Relaxed surfaces of WRe2Ni9 (P63/mmc)

Miller indices refer to the conventional cell with roughly a = 5.1 Å, c = 12.2 Å. A slab's termination, or an adsorbate's site, needn't be the most stable one. Unless it was free, the lattice is the bulk crystal's, which may come from another functional.

A (10-10) slab (36 Ni, 8 Re and 4 W atoms), relaxed in r2SCAN:
48
Lattice="5.0511 0 0 0 12.5146 0 0 0 22.0272" pbc="T T F"
Ni 1.297 1.027 7.448
Ni 3.754 1.027 7.448
Ni 1.297 5.23 7.448
Ni 3.754 5.23 7.448
Ni 1.304 9.386 7.45
Ni 3.748 9.386 7.45
Ni 0 3.128 8.117
W 2.526 3.128 8.102
Ni 0 7.299 8.105
Re 2.526 7.306 8.11
Ni 0 11.473 8.105
Re 2.526 11.466 8.11
Re 0 1.048 9.474
Re 0 5.209 9.474
W 0 9.386 9.466
Ni 2.526 1.053 9.66
Ni 2.526 5.205 9.66
Ni 2.526 9.386 9.665
Ni 1.241 3.129 10.259
Ni 3.81 3.129 10.259
Ni 1.256 7.294 10.274
Ni 3.795 7.294 10.274
Ni 1.256 11.477 10.274
Ni 3.795 11.477 10.274
Ni 1.256 1.037 11.753
Ni 3.795 1.037 11.753
Ni 1.256 5.22 11.753
Ni 3.795 5.22 11.753
Ni 1.241 9.386 11.769
Ni 3.81 9.386 11.769
Ni 2.526 3.129 12.362
Ni 2.526 7.31 12.367
Ni 2.526 11.462 12.367
W 0 3.129 12.561
Re 0 7.305 12.553
Re 0 11.467 12.553
Ni 0 1.042 13.922
Re 2.526 1.049 13.917
Ni 0 5.216 13.923
Re 2.526 5.209 13.917
Ni 0 9.386 13.911
W 2.526 9.386 13.926
Ni 1.304 3.129 14.578
Ni 3.748 3.129 14.578
Ni 1.297 7.285 14.579
Ni 3.754 7.285 14.579
Ni 1.297 11.488 14.579
Ni 3.754 11.488 14.579

A (10-10) slab with H2O added as an adsorbate (2 H, 72 Ni, 1 O, 16 Re and 8 W atoms, net moment 0.2 μB), relaxed in r2SCAN with the first 48 atoms held:
99
Lattice="10.1022 0 0 0 12.5146 0 0 0 22.0272" pbc="T T F"
Ni 1.297 1.027 6.199
Ni 3.754 1.027 6.199
Ni 6.348 1.027 6.199
Ni 8.805 1.027 6.199
Ni 1.297 5.23 6.199
Ni 3.754 5.23 6.199
Ni 6.348 5.23 6.199
Ni 8.805 5.23 6.199
Ni 1.303 9.386 6.2
Ni 3.748 9.386 6.2
Ni 6.355 9.386 6.2
Ni 8.799 9.386 6.2
Ni 0 3.129 6.867
W 2.526 3.129 6.851
Ni 5.051 3.129 6.867
W 7.577 3.129 6.851
Ni 0 7.299 6.855
Re 2.526 7.306 6.86
Ni 5.051 7.299 6.855
Re 7.577 7.306 6.86
Ni 0 11.473 6.855
Re 2.526 11.466 6.86
Ni 5.051 11.473 6.855
Re 7.577 11.466 6.86
Re 0 1.048 8.225
Re 5.051 1.048 8.225
Re 0 5.209 8.224
Re 5.051 5.209 8.224
W 0 9.386 8.217
W 5.051 9.386 8.217
Ni 2.526 1.053 8.41
Ni 7.577 1.053 8.41
Ni 2.526 5.205 8.41
Ni 7.577 5.205 8.41
Ni 2.526 9.386 8.415
Ni 7.577 9.386 8.415
Ni 1.241 3.129 9.009
Ni 3.81 3.129 9.009
Ni 6.292 3.129 9.009
Ni 8.861 3.129 9.009
Ni 1.256 7.294 9.024
Ni 3.795 7.294 9.024
Ni 6.307 7.294 9.024
Ni 8.846 7.294 9.024
Ni 1.256 11.477 9.024
Ni 3.795 11.477 9.024
Ni 6.307 11.477 9.024
Ni 8.846 11.477 9.024
Ni 1.256 1.036 10.504
Ni 3.793 1.036 10.503
Ni 6.308 1.036 10.503
Ni 8.844 1.036 10.503
Ni 1.255 5.222 10.498
Ni 3.794 5.221 10.498
Ni 6.309 5.22 10.504
Ni 8.845 5.224 10.503
Ni 1.24 9.384 10.517
Ni 3.806 9.384 10.516
Ni 6.29 9.386 10.517
Ni 8.861 9.384 10.516
Ni 2.525 3.131 11.116
Ni 7.577 3.13 11.111
Ni 2.519 7.31 11.141
Ni 7.58 7.312 11.117
Ni 2.525 11.458 11.121
Ni 7.576 11.459 11.116
W 5.052 3.127 11.31
W 10.099 3.127 11.312
Re 0.015 7.306 11.315
Re 5.052 7.305 11.296
Re 5.05 11.466 11.302
Re 10.1 11.468 11.304
Re 2.526 1.049 12.671
Ni 5.051 1.04 12.671
Re 7.577 1.05 12.67
Ni 10.1 1.041 12.672
Ni 0 5.213 12.669
Re 2.528 5.192 12.653
Ni 5.051 5.212 12.672
Re 7.575 5.208 12.672
W 2.518 9.397 12.667
Ni 5.046 9.388 12.658
W 7.571 9.388 12.676
Ni 10.1 9.389 12.655
Ni 1.304 3.126 13.329
Ni 3.747 3.125 13.328
Ni 6.354 3.126 13.328
Ni 8.798 3.129 13.33
Ni 3.767 7.286 13.312
Ni 6.34 7.285 13.324
Ni 8.781 7.286 13.314
Ni 1.296 11.49 13.33
Ni 3.751 11.488 13.329
Ni 6.347 11.49 13.329
Ni 8.801 11.488 13.33
Ni 1.293 7.28 13.413
O 1.361 7.01 15.502
H 0.631 6.386 15.615
H 2.154 6.511 15.736

A (10-10) slab with NH3 added as an adsorbate (3 H, 1 N, 72 Ni, 16 Re and 8 W atoms, net moment 0.3 μB), relaxed in r2SCAN with the first 48 atoms held:
100
Lattice="10.1022 0 0 0 12.5146 0 0 0 22.0272" pbc="T T F"
Ni 1.297 1.027 6.199
Ni 3.754 1.027 6.199
Ni 6.348 1.027 6.199
Ni 8.805 1.027 6.199
Ni 1.297 5.23 6.199
Ni 3.754 5.23 6.199
Ni 6.348 5.23 6.199
Ni 8.805 5.23 6.199
Ni 1.303 9.386 6.2
Ni 3.748 9.386 6.2
Ni 6.355 9.386 6.2
Ni 8.799 9.386 6.2
Ni 0 3.129 6.867
W 2.526 3.129 6.851
Ni 5.051 3.129 6.867
W 7.577 3.129 6.851
Ni 0 7.299 6.855
Re 2.526 7.306 6.86
Ni 5.051 7.299 6.855
Re 7.577 7.306 6.86
Ni 0 11.473 6.855
Re 2.526 11.466 6.86
Ni 5.051 11.473 6.855
Re 7.577 11.466 6.86
Re 0 1.048 8.225
Re 5.051 1.048 8.225
Re 0 5.209 8.224
Re 5.051 5.209 8.224
W 0 9.386 8.217
W 5.051 9.386 8.217
Ni 2.526 1.053 8.41
Ni 7.577 1.053 8.41
Ni 2.526 5.205 8.41
Ni 7.577 5.205 8.41
Ni 2.526 9.386 8.415
Ni 7.577 9.386 8.415
Ni 1.241 3.129 9.009
Ni 3.81 3.129 9.009
Ni 6.292 3.129 9.009
Ni 8.861 3.129 9.009
Ni 1.256 7.294 9.024
Ni 3.795 7.294 9.024
Ni 6.307 7.294 9.024
Ni 8.846 7.294 9.024
Ni 1.256 11.477 9.024
Ni 3.795 11.477 9.024
Ni 6.307 11.477 9.024
Ni 8.846 11.477 9.024
Ni 1.258 1.036 10.503
Ni 3.795 1.036 10.503
Ni 6.31 1.037 10.504
Ni 8.846 1.037 10.504
Ni 1.259 5.222 10.503
Ni 3.795 5.219 10.503
Ni 6.309 5.222 10.498
Ni 8.848 5.222 10.498
Ni 1.243 9.384 10.517
Ni 3.811 9.385 10.517
Ni 6.296 9.382 10.514
Ni 8.863 9.384 10.514
Ni 2.526 3.128 11.111
Ni 7.577 3.134 11.12
Ni 2.524 7.31 11.119
Ni 7.587 7.31 11.147
Ni 2.527 11.46 11.117
Ni 7.577 11.458 11.121
W 0.004 3.127 11.312
W 5.051 3.128 11.311
Re 5.052 7.304 11.296
Re 10.088 7.304 11.307
Re 0.003 11.468 11.303
Re 5.052 11.466 11.302
Ni 0.002 1.039 12.672
Re 2.525 1.05 12.671
Ni 5.052 1.039 12.67
Re 7.577 1.047 12.672
Re 2.531 5.206 12.672
Ni 5.053 5.21 12.673
Re 7.578 5.19 12.655
Ni 10.1 5.216 12.667
Ni 0.002 9.387 12.652
W 2.531 9.389 12.678
Ni 5.054 9.389 12.66
W 7.579 9.405 12.662
Ni 1.305 3.13 13.33
Ni 3.749 3.124 13.329
Ni 6.357 3.124 13.328
Ni 8.8 3.125 13.329
Ni 1.323 7.284 13.305
Ni 3.762 7.284 13.323
Ni 6.33 7.286 13.308
Ni 1.3 11.487 13.33
Ni 3.754 11.49 13.329
Ni 6.351 11.489 13.331
Ni 8.805 11.489 13.33
Ni 8.789 7.294 13.427
N 8.726 7.245 15.436
H 9.196 6.394 15.726
H 9.253 8.038 15.786
H 7.809 7.259 15.867
